Relaxed structures: In0.1875Ga0.8125As0.1875P0.8125/GaAs on GaAs(001)

Each layer is strained to the substrate's lattice, and an alloy is one quasirandom cell.

A superlattice of the two layers (As28Ga43In5P20), relaxed in r2SCAN:
96
Lattice="7.9917 0 0 0 7.9917 0 0 0 33.3577" pbc="T T T"
Ga 3.982 3.984 0.642
In 0.018 0.021 0.696
Ga 3.981 0.008 0.688
Ga 0.025 3.968 0.689
P 5.971 3.905 1.94
P 2.035 3.996 2.028
P 5.89 0.092 2.061
P 2.102 7.98 2.127
Ga 2.079 2.015 3.383
Ga 5.903 2.036 3.389
Ga 2.043 5.966 3.417
In 5.967 5.956 3.422
As 0.002 2.078 4.689
P 3.983 2.004 4.812
P 0.11 5.905 4.773
P 3.901 5.992 4.869
Ga 3.935 3.995 6.13
Ga 3.971 0 6.183
Ga 0.069 4.015 6.165
In 0.013 7.971 6.214
P 2.029 3.993 7.522
As 5.969 4.008 7.489
P 2.103 7.985 7.628
P 5.881 7.976 7.601
Ga 2.075 2.023 8.854
Ga 5.905 1.986 8.884
Ga 2.038 5.957 8.904
Ga 5.946 5.999 8.929
As 0.013 2.077 10.148
P 0.003 5.909 10.177
P 3.969 2.011 10.272
P 3.986 5.982 10.293
Ga 3.965 0.007 11.599
Ga 0.015 4.019 11.605
Ga 3.983 3.992 11.607
In 0.027 7.966 11.638
P 5.989 3.925 12.888
P 5.878 0.085 12.966
P 2.006 4.014 12.969
P 2.109 7.979 13.066
Ga 2.058 2.022 14.309
Ga 5.929 2.024 14.298
Ga 2.034 5.975 14.367
In 5.97 5.98 14.363
P 3.994 2.03 15.695
As 7.99 2.002 15.656
P 0.101 5.998 15.745
P 3.902 5.977 15.802
Ga 3.976 0.028 17.032
Ga 0.023 4.025 17.06
Ga 3.977 3.981 17.076
Ga 0.024 7.972 17.059
As 5.989 7.989 18.438
As 2.006 0.022 18.484
As 1.996 3.981 18.498
As 5.999 4.003 18.454
Ga 1.994 1.998 19.911
Ga 5.999 1.997 19.858
Ga 2.005 5.999 19.876
Ga 5.987 5.999 19.867
As 4.008 1.999 21.291
As 7.979 1.997 21.296
As 3.999 5.996 21.292
As 7.989 5.998 21.279
Ga 4 0.002 22.703
Ga 4 3.997 22.703
Ga 7.988 4.001 22.699
Ga 7.988 7.99 22.699
As 1.995 0.002 24.107
As 5.997 0 24.113
As 1.997 3.996 24.111
As 5.995 3.998 24.117
Ga 1.995 1.996 25.524
Ga 5.997 1.996 25.526
Ga 1.996 5.997 25.521
Ga 5.996 5.997 25.524
As 0 1.996 26.943
As 3.996 1.987 26.93
As 3.997 6.004 26.925
As 7.99 5.996 26.937
Ga 3.997 3.999 28.314
Ga 7.99 3.999 28.35
Ga 3.998 7.987 28.358
Ga 7.989 7.989 28.356
As 2.018 4.004 29.731
As 5.973 3.996 29.742
As 1.996 7.981 29.765
As 5.996 7.988 29.779
Ga 2.016 2.011 31.137
Ga 5.976 2.013 31.172
Ga 2.01 5.977 31.177
Ga 5.982 5.975 31.178
As 0.02 2.086 32.514
As 3.975 1.986 32.591
As 0 5.901 32.562
As 3.996 6.001 32.615
